Relaxed structures: InAs0.5P0.5/AlP0.375Sb0.625 on InP(001)

Each layer is strained to the substrate's lattice, and an alloy is one quasirandom cell.

A superlattice of the two layers (Al24As14In24P21Sb13), relaxed in r2SCAN:
96
Lattice="8.3226 0 0 0 8.3226 0 0 0 35.9597" pbc="T T T"
In 4.113 0.012 0.547
In 4.085 4.148 0.583
In 0.043 0.097 0.66
In 0.081 4.072 0.693
As 6.207 0.009 2.144
As 6.213 4.151 2.143
As 2.115 0.01 2.231
P 2.117 4.148 2.207
In 2.115 2.133 3.749
In 6.21 2.081 3.747
In 2.121 6.187 3.74
In 6.203 6.24 3.742
As 0.005 2.098 5.298
As 0.006 6.225 5.289
P 4.157 6.223 5.282
As 4.159 2.096 5.357
In 4.118 8.256 6.827
In 4.164 4.225 6.877
In 8.322 4.165 6.91
In 0.05 8.32 6.86
P 2.094 4.18 8.383
P 6.231 4.183 8.377
P 2.096 8.302 8.385
As 6.233 8.304 8.376
In 2.127 2.082 9.852
In 6.198 2.129 9.881
In 2.084 6.239 9.904
In 6.243 6.197 9.933
As 0.005 2.096 11.409
P 4.159 2.099 11.404
P 0.005 6.223 11.397
P 4.16 6.226 11.406
In 4.187 0.001 12.868
In 4.139 4.163 12.921
In 8.299 8.267 12.911
In 0.029 4.215 12.965
P 2.096 4.188 14.44
As 2.095 8.298 14.424
As 6.232 4.186 14.523
As 6.23 8.296 14.524
In 2.063 2.119 15.907
In 2.134 6.206 15.991
In 6.26 2.081 16.085
In 6.189 6.238 16.167
As 0.084 2.086 17.627
As 4.082 2.085 17.564
As 0.08 6.237 17.629
P 4.08 6.235 17.646
Al 4.005 4.172 18.909
Al 3.997 8.31 18.897
Al 0.177 4.166 18.987
Al 0.185 8.319 18.974
Sb 6.223 0.016 20.334
P 2.121 0.012 20.392
P 2.121 4.148 20.395
Sb 6.223 4.145 20.351
Al 2.11 2.08 21.742
Al 2.191 6.242 21.67
Al 6.088 6.246 21.887
Al 6.232 2.076 21.952
P 0.047 2.079 23.127
P 4.121 2.079 23.144
Sb 0.033 6.243 23.239
P 4.088 6.243 23.163
Al 4.132 0.01 24.441
Al 4.133 4.151 24.44
Al 0.016 0.202 24.608
Al 0.015 3.959 24.606
Sb 2.131 0.067 26.135
Sb 6.183 0.063 26.137
Sb 2.131 4.094 26.135
Sb 6.183 4.098 26.137
Al 2.082 6.243 27.62
Al 6.246 6.242 27.687
Al 2.245 2.079 27.809
Al 6.045 2.08 27.862
Sb 0.026 2.079 29.259
P 4.101 2.079 29.285
Sb 0.049 6.244 29.273
Sb 4.123 6.244 29.265
Al 4.021 0.162 30.722
Al 4.017 4 30.715
Al 0.172 0.011 30.882
Al 0.176 4.151 30.875
P 2.152 0.053 32.235
Sb 6.204 0.058 32.234
P 2.152 4.11 32.231
Sb 6.204 4.104 32.212
Al 2.246 6.242 33.461
Al 2.102 2.083 33.634
Al 6.026 6.233 33.713
Al 6.263 2.093 33.89
Sb 0.041 6.235 34.939
P 0.08 2.094 35.027
P 4.115 2.09 35.01
P 4.063 6.232 35.016
